Relaxed structures from a DFT study of CCCCC adsorbed on Si-terminated MnP-type RhSi(011) (axes b < a < c)

They can include metastable forms and reference structures, such as a clean host or a free molecule. Learned potentials proposed many of the starting structures, and made any amorphous part.

A slab (C5Rh48Si48), relaxed in rev-vdW-DF2 with the first 48 atoms held:
101
Lattice="13.2151 0 0 -5.5688 11.9845 0 0 0 22.5" pbc="T T F"
Si 12.645 1.027 6
Si 5.431 1.414 6
Si 7.949 4.023 6
Si 0.735 4.41 6
Si 3.253 7.019 6
Si 9.255 7.406 6
Si -1.443 10.016 6
Si 4.559 10.403 6
Rh 10.353 0.718 6.726
Rh 1.421 2.201 6.726
Rh 5.657 3.714 6.726
Rh 9.94 5.197 6.726
Rh 0.961 6.71 6.726
Rh 5.244 8.194 6.726
Rh -3.735 9.707 6.726
Rh 0.548 11.19 6.726
Rh 3.475 0.243 6.992
Rh 7.711 1.756 6.992
Rh -1.221 3.239 6.992
Rh 3.015 4.752 6.992
Rh 7.298 6.235 6.992
Rh -1.681 7.748 6.992
Rh 2.602 9.231 6.992
Rh 6.838 10.744 6.992
Si 3.701 2.543 7.718
Si 9.702 2.93 7.718
Si -0.995 5.539 7.718
Si 5.006 5.926 7.718
Si 7.524 8.535 7.718
Si 0.31 8.922 7.718
Si 2.828 11.531 7.718
Si -4.386 11.918 7.718
Si 0.161 2.173 8.795
Si 6.162 2.559 8.795
Si 8.68 5.169 8.795
Si 1.466 5.556 8.795
Si 3.984 8.165 8.795
Si -3.23 8.552 8.795
Si -0.712 11.161 8.795
Si 5.289 11.548 8.795
Rh 6.848 0.35 9.521
Rh 11.084 1.863 9.521
Rh 2.152 3.346 9.521
Rh 6.388 4.859 9.521
Rh -2.544 6.343 9.521
Rh 1.692 7.856 9.521
Rh 5.975 9.339 9.521
Rh -3.004 10.852 9.521
Rh 4.224 1.391 9.736
Rh -0.476 4.393 9.731
Rh 3.742 5.898 9.73
Rh 8.045 7.386 9.74
Rh -0.958 8.908 9.749
Rh 3.353 10.38 9.738
Rh 7.569 11.905 9.736
Rh 8.436 2.915 9.751
Si 9.118 0.704 10.482
Si 1.917 1.105 10.49
Si 4.433 3.69 10.503
Si 10.444 4.086 10.47
Si -0.269 6.706 10.506
Si 5.746 7.061 10.469
Si 8.235 9.69 10.479
Si 1.08 10.06 10.458
Si 5.615 0.402 11.601
Si 0.901 3.413 11.625
Si 2.284 6.734 11.621
Si -2.435 9.763 11.595
Si 11.689 0.765 11.656
Si 6.945 3.719 11.676
Si 9.433 6.446 11.674
Si 4.713 9.4 11.659
Rh 3.295 0.126 12.238
Rh -1.404 3.141 12.238
Rh 2.975 4.515 12.241
Rh 7.111 6.105 12.244
Rh 7.687 1.515 12.286
Rh 2.417 9.076 12.257
Rh 6.803 10.53 12.256
Rh -1.716 7.564 12.356
Rh -0.175 10.085 12.427
Rh 0.698 1.164 12.492
Rh 4.968 2.564 12.547
Rh 9.212 4.144 12.476
Rh 0.31 5.607 12.481
Rh 4.517 7.101 12.483
Rh 8.829 8.631 12.515
Rh 4.133 11.59 12.486
Si 9.915 1.925 13.031
Si 6.513 8.284 13.03
Si 1.845 11.253 13.037
Si 5.194 4.881 13.09
Si -1.986 5.299 13.083
Si -4.224 10.939 13.064
Si 0.697 7.798 13.346
Si 2.54 2.471 13.375
C 3.857 1.4 14.105
C -0.81 8.573 14.089
C 3.984 0.194 14.61
C -1.094 9.74 14.632
C -1.387 10.951 15.001

A slab (C5Rh48Si48), relaxed in rev-vdW-DF2 with the first 48 atoms held:
101
Lattice="13.2151 0 0 -5.5688 11.9845 0 0 0 22.5" pbc="T T F"
Si 12.645 1.027 6
Si 5.431 1.414 6
Si 7.949 4.023 6
Si 0.735 4.41 6
Si 3.253 7.019 6
Si 9.255 7.406 6
Si -1.443 10.016 6
Si 4.559 10.403 6
Rh 10.353 0.718 6.726
Rh 1.421 2.201 6.726
Rh 5.657 3.714 6.726
Rh 9.94 5.197 6.726
Rh 0.961 6.71 6.726
Rh 5.244 8.194 6.726
Rh -3.735 9.707 6.726
Rh 0.548 11.19 6.726
Rh 3.475 0.243 6.992
Rh 7.711 1.756 6.992
Rh -1.221 3.239 6.992
Rh 3.015 4.752 6.992
Rh 7.298 6.235 6.992
Rh -1.681 7.748 6.992
Rh 2.602 9.231 6.992
Rh 6.838 10.744 6.992
Si 3.701 2.543 7.718
Si 9.702 2.93 7.718
Si -0.995 5.539 7.718
Si 5.006 5.926 7.718
Si 7.524 8.535 7.718
Si 0.31 8.922 7.718
Si 2.828 11.531 7.718
Si -4.386 11.918 7.718
Si 0.161 2.173 8.795
Si 6.162 2.559 8.795
Si 8.68 5.169 8.795
Si 1.466 5.556 8.795
Si 3.984 8.165 8.795
Si -3.23 8.552 8.795
Si -0.712 11.161 8.795
Si 5.289 11.548 8.795
Rh 6.848 0.35 9.521
Rh 11.084 1.863 9.521
Rh 2.152 3.346 9.521
Rh 6.388 4.859 9.521
Rh -2.544 6.343 9.521
Rh 1.692 7.856 9.521
Rh 5.975 9.339 9.521
Rh -3.004 10.852 9.521
Rh 4.229 1.395 9.731
Rh -0.465 4.393 9.723
Rh 3.745 5.917 9.735
Rh 8.045 7.383 9.733
Rh -0.946 8.913 9.735
Rh 3.354 10.384 9.737
Rh 7.57 11.9 9.73
Rh 8.45 2.94 9.831
Si 9.122 0.713 10.508
Si 1.931 1.081 10.468
Si 4.42 3.704 10.471
Si 10.483 4.093 10.489
Si -0.266 6.697 10.487
Si 5.752 7.074 10.484
Si 8.255 9.689 10.475
Si 1.077 10.06 10.491
Si 5.644 0.414 11.64
Si 11.687 0.769 11.627
Si 6.971 3.787 11.617
Si 0.905 3.442 11.655
Si 9.461 6.408 11.653
Si 2.302 6.784 11.678
Si 4.722 9.437 11.666
Si -2.39 9.753 11.66
Rh 3.317 0.152 12.237
Rh -1.405 3.132 12.22
Rh 6.832 10.552 12.241
Rh 7.647 1.572 12.348
Rh 3.008 4.558 12.255
Rh 7.132 6.135 12.259
Rh -1.687 7.542 12.251
Rh 2.431 9.132 12.308
Rh 0.708 1.142 12.481
Rh 5.015 2.626 12.48
Rh 9.195 4.114 12.493
Rh 0.317 5.609 12.502
Rh 4.539 7.14 12.504
Rh 8.831 8.602 12.486
Rh -0.162 10.134 12.47
Rh 4.122 11.627 12.468
Si 2.705 2.321 13.028
Si 5.226 4.93 13.046
Si 6.532 8.322 13.036
Si -4.149 10.914 13.032
Si 0.526 7.914 13.068
Si -1.928 5.339 13.248
Si 10.153 1.833 13.313
Si 1.817 11.231 13.284
C 7.243 0.685 14.411
C 10.014 4.88 14.474
C 8.897 2.637 14.637
C 7.795 1.8 14.681
C 9.251 3.939 14.875

A slab (C5Rh48Si48), relaxed in rev-vdW-DF2 with the first 48 atoms held:
101
Lattice="13.2151 0 0 -5.5688 11.9845 0 0 0 22.5" pbc="T T F"
Si 12.645 1.027 6
Si 5.431 1.414 6
Si 7.949 4.023 6
Si 0.735 4.41 6
Si 3.253 7.019 6
Si 9.255 7.406 6
Si -1.443 10.016 6
Si 4.559 10.403 6
Rh 10.353 0.718 6.726
Rh 1.421 2.201 6.726
Rh 5.657 3.714 6.726
Rh 9.94 5.197 6.726
Rh 0.961 6.71 6.726
Rh 5.244 8.194 6.726
Rh -3.735 9.707 6.726
Rh 0.548 11.19 6.726
Rh 3.475 0.243 6.992
Rh 7.711 1.756 6.992
Rh -1.221 3.239 6.992
Rh 3.015 4.752 6.992
Rh 7.298 6.235 6.992
Rh -1.681 7.748 6.992
Rh 2.602 9.231 6.992
Rh 6.838 10.744 6.992
Si 3.701 2.543 7.718
Si 9.702 2.93 7.718
Si -0.995 5.539 7.718
Si 5.006 5.926 7.718
Si 7.524 8.535 7.718
Si 0.31 8.922 7.718
Si 2.828 11.531 7.718
Si -4.386 11.918 7.718
Si 0.161 2.173 8.795
Si 6.162 2.559 8.795
Si 8.68 5.169 8.795
Si 1.466 5.556 8.795
Si 3.984 8.165 8.795
Si -3.23 8.552 8.795
Si -0.712 11.161 8.795
Si 5.289 11.548 8.795
Rh 6.848 0.35 9.521
Rh 11.084 1.863 9.521
Rh 2.152 3.346 9.521
Rh 6.388 4.859 9.521
Rh -2.544 6.343 9.521
Rh 1.692 7.856 9.521
Rh 5.975 9.339 9.521
Rh -3.004 10.852 9.521
Rh 4.214 1.39 9.746
Rh 8.447 2.938 9.749
Rh 3.75 5.915 9.745
Rh 8.056 7.394 9.74
Rh -0.949 8.904 9.739
Rh 3.352 10.389 9.74
Rh 7.566 11.904 9.748
Rh -0.474 4.385 9.76
Si 9.096 0.718 10.464
Si 1.924 1.077 10.502
Si 4.421 3.7 10.476
Si 10.454 4.094 10.475
Si -0.283 6.705 10.466
Si 5.767 7.072 10.478
Si 8.262 9.703 10.5
Si 1.054 10.069 10.478
Si 11.617 0.773 11.564
Si 0.919 3.405 11.616
Si -2.407 9.763 11.63
Si 5.571 0.423 11.662
Si 6.997 3.754 11.668
Si 9.476 6.383 11.691
Si 2.328 6.773 11.666
Si 4.756 9.424 11.659
Rh 3.272 0.117 12.294
Rh 7.652 1.522 12.254
Rh -1.393 3.123 12.253
Rh 2.992 4.545 12.27
Rh 7.157 6.126 12.251
Rh -1.697 7.556 12.283
Rh 2.436 9.136 12.258
Rh 6.822 10.577 12.332
Rh 0.319 5.598 12.438
Rh 4.116 11.587 12.449
Rh 0.678 1.143 12.528
Rh 4.993 2.616 12.488
Rh 9.242 4.065 12.487
Rh 4.559 7.148 12.5
Rh 8.855 8.612 12.485
Rh -0.18 10.12 12.493
Si 5.232 4.923 13.032
Si 0.552 7.905 13.041
Si 2.71 2.308 13.071
Si 6.571 8.302 13.066
Si 1.801 11.297 13.061
Si 9.762 1.813 13.235
Si -1.902 5.452 13.298
Si -3.986 10.794 13.382
C 7.699 11.545 14.046
C 10.716 3.934 14.066
C 11.086 2.588 14.333
C 12.711 0.672 14.552
C 12.163 1.812 14.756

A slab (C5Rh48Si48), relaxed in rev-vdW-DF2 with the first 48 atoms held:
101
Lattice="13.2151 0 0 -5.5688 11.9845 0 0 0 22.5" pbc="T T F"
Si 12.645 1.027 6
Si 5.431 1.414 6
Si 7.949 4.023 6
Si 0.735 4.41 6
Si 3.253 7.019 6
Si 9.255 7.406 6
Si -1.443 10.016 6
Si 4.559 10.403 6
Rh 10.353 0.718 6.726
Rh 1.421 2.201 6.726
Rh 5.657 3.714 6.726
Rh 9.94 5.197 6.726
Rh 0.961 6.71 6.726
Rh 5.244 8.194 6.726
Rh -3.735 9.707 6.726
Rh 0.548 11.19 6.726
Rh 3.475 0.243 6.992
Rh 7.711 1.756 6.992
Rh -1.221 3.239 6.992
Rh 3.015 4.752 6.992
Rh 7.298 6.235 6.992
Rh -1.681 7.748 6.992
Rh 2.602 9.231 6.992
Rh 6.838 10.744 6.992
Si 3.701 2.543 7.718
Si 9.702 2.93 7.718
Si -0.995 5.539 7.718
Si 5.006 5.926 7.718
Si 7.524 8.535 7.718
Si 0.31 8.922 7.718
Si 2.828 11.531 7.718
Si -4.386 11.918 7.718
Si 0.161 2.173 8.795
Si 6.162 2.559 8.795
Si 8.68 5.169 8.795
Si 1.466 5.556 8.795
Si 3.984 8.165 8.795
Si -3.23 8.552 8.795
Si -0.712 11.161 8.795
Si 5.289 11.548 8.795
Rh 6.848 0.35 9.521
Rh 11.084 1.863 9.521
Rh 2.152 3.346 9.521
Rh 6.388 4.859 9.521
Rh -2.544 6.343 9.521
Rh 1.692 7.856 9.521
Rh 5.975 9.339 9.521
Rh -3.004 10.852 9.521
Rh 4.218 1.394 9.734
Rh 8.443 2.926 9.719
Rh -0.474 4.389 9.733
Rh 8.052 7.389 9.714
Rh -0.951 8.911 9.733
Rh 7.566 11.908 9.726
Rh 3.764 5.947 9.781
Rh 3.365 10.402 9.758
Si 9.137 0.727 10.481
Si 1.923 1.078 10.483
Si 4.429 3.704 10.479
Si 10.45 4.068 10.491
Si -0.275 6.697 10.478
Si 5.765 7.093 10.497
Si 8.253 9.692 10.478
Si 1.054 10.074 10.48
Si 5.597 0.447 11.656
Si 11.67 0.799 11.661
Si 0.894 3.443 11.669
Si 6.99 3.753 11.657
Si 9.433 6.416 11.657
Si 2.271 6.755 11.658
Si 4.761 9.398 11.651
Si -2.398 9.769 11.666
Rh 7.703 1.545 12.204
Rh 7.119 6.123 12.181
Rh 2.414 9.132 12.242
Rh 6.835 10.541 12.224
Rh 3.295 0.151 12.259
Rh -1.4 3.147 12.265
Rh 2.998 4.541 12.253
Rh -1.698 7.55 12.252
Rh 0.694 1.147 12.493
Rh 5.003 2.619 12.491
Rh 9.208 4.128 12.494
Rh 0.3 5.623 12.498
Rh 8.841 8.593 12.481
Rh -0.178 10.141 12.492
Rh 4.137 11.566 12.482
Rh 4.443 7.098 12.555
Si 2.691 2.323 13.046
Si 0.518 7.932 13.049
Si 1.808 11.328 13.045
Si 5.251 4.915 13.09
Si -2.008 5.309 13.062
Si -4.179 10.909 13.051
Si 6.624 8.242 13.191
Si 9.909 1.971 13.253
C 5.186 8.116 14.304
C 10.089 0.661 14.476
C 4.769 9.078 15.083
C 4.5 11.531 15.105
C 4.494 10.273 15.451
